Relaxed surfaces of Ni2Te3 (R-3c)

Miller indices refer to the conventional cell with roughly a = 6.7 Å, c = 15.9 Å. A slab's termination, or an adsorbate's site, needn't be the most stable one. Unless it was free, the lattice is the bulk crystal's, which may come from another functional.

A (0001) slab with H added as an adsorbate (1 H, 8 Ni and 12 Te atoms), relaxed in RPBE with the first 10 atoms held:
21
Lattice="6.7201 0 0 -3.3601 5.8198 0 0 0 25.2561" pbc="T T F"
Te 4.48 0 7.263
Te 1.12 1.94 7.263
Te -2.24 3.879 7.263
Ni 0 0 8.61
Ni 3.36 1.94 8.583
Ni 0 3.88 8.61
Te 2.25 0.016 9.957
Te 5.581 1.94 9.957
Te 2.249 3.863 9.957
Ni 0 0 11.377
Ni 0.002 3.887 11.342
Te 4.432 0.103 12.669
Te 1.017 1.929 12.933
Te 4.411 3.856 12.906
Ni -0.028 4.009 14.004
Ni 3.266 1.857 14.257
Ni 3.183 5.749 14.258
Te 2.035 3.789 15.502
Te -1.239 5.689 15.477
Te 5.356 1.66 15.822
H 4.703 0.64 17.037

A (0001) slab with H added as an adsorbate (1 H, 8 Ni and 12 Te atoms), relaxed in RPBE with the first 10 atoms held:
21
Lattice="6.7201 0 0 -3.3601 5.8198 0 0 0 25.2561" pbc="T T F"
Te 4.48 0 7.263
Te 1.12 1.94 7.263
Te -2.24 3.879 7.263
Ni 0 0 8.61
Ni 3.36 1.94 8.583
Ni 0 3.88 8.61
Te 2.25 0.016 9.957
Te 5.581 1.94 9.957
Te 2.249 3.863 9.957
Ni 0 0 11.377
Ni -0.002 3.826 11.381
Te 4.425 0.072 12.652
Te 1.154 1.958 12.892
Te -2.207 3.95 12.909
Ni 6.608 0.071 14.124
Ni 3.449 1.969 14.183
Ni 0.102 3.965 14.197
H 1.063 0.108 15.294
Te -1.066 2.014 15.493
Te 2.316 3.929 15.523
Te 2.854 0.057 15.84

A (0001) slab (8 Ni and 12 Te atoms), relaxed in RPBE with the first 10 atoms held:
20
Lattice="6.7201 0 0 -3.3601 5.8198 0 0 0 25.2561" pbc="T T F"
Te 4.48 0 7.263
Te 1.12 1.94 7.263
Te -2.24 3.879 7.263
Ni 0 0 8.61
Ni 3.36 1.94 8.583
Ni 0 3.88 8.61
Te 2.25 0.016 9.957
Te 5.581 1.94 9.957
Te 2.249 3.863 9.957
Ni 0 0 11.377
Ni 0 3.881 11.38
Te 4.473 0.018 12.805
Te 1.142 1.941 12.803
Te 4.473 3.865 12.804
Ni 0.003 0.002 14.142
Ni 0.003 3.882 14.143
Ni 3.363 1.942 14.161
Te 2.244 0.005 15.487
Te -1.119 1.943 15.488
Te 2.245 3.88 15.487

A (0001) slab with O2H added as an adsorbate (1 H, 8 Ni, 2 O and 12 Te atoms), relaxed in RPBE with the first 10 atoms held:
23
Lattice="6.7201 0 0 -3.3601 5.8198 0 0 0 25.2561" pbc="T T F"
Te 4.48 0 7.263
Te 1.12 1.94 7.263
Te -2.24 3.879 7.263
Ni 0 0 8.61
Ni 3.36 1.94 8.583
Ni 0 3.88 8.61
Te 2.25 0.016 9.957
Te 5.581 1.94 9.957
Te 2.249 3.863 9.957
Ni 0 0 11.377
Ni 0.024 3.872 11.375
Te 4.464 3.819 12.72
Te 4.454 0.04 12.873
Te 1.056 1.957 12.93
Ni 3.343 5.744 14.078
Ni 3.327 1.999 14.233
Ni -0.101 3.947 14.201
Te 2.127 0.064 15.506
Te 2.172 3.963 15.49
Te 5.491 2.092 15.633
O 4.521 2.942 17.369
O -1.276 2.98 18.503
H -1.06 3.934 18.534

A (0001) slab with O2H added as an adsorbate (1 H, 8 Ni, 2 O and 12 Te atoms), relaxed in RPBE with the first 10 atoms held:
23
Lattice="6.7201 0 0 -3.3601 5.8198 0 0 0 25.2561" pbc="T T F"
Te 4.48 0 7.263
Te 1.12 1.94 7.263
Te -2.24 3.879 7.263
Ni 0 0 8.61
Ni 3.36 1.94 8.583
Ni 0 3.88 8.61
Te 2.25 0.016 9.957
Te 5.581 1.94 9.957
Te 2.249 3.863 9.957
Ni 0 0 11.377
Ni 0 3.895 11.358
Te 1.162 1.948 12.775
Te 4.445 3.85 12.838
Te 1.136 5.783 12.885
Ni 3.355 1.905 14.234
Ni -0.024 3.804 14.161
Ni -3.3 5.818 14.157
Te 5.619 1.88 15.513
Te 2.217 3.817 15.544
Te -1.102 5.749 15.499
O 2.158 3.486 17.697
O 2.307 2.107 18.143
H 3.226 2.119 18.48
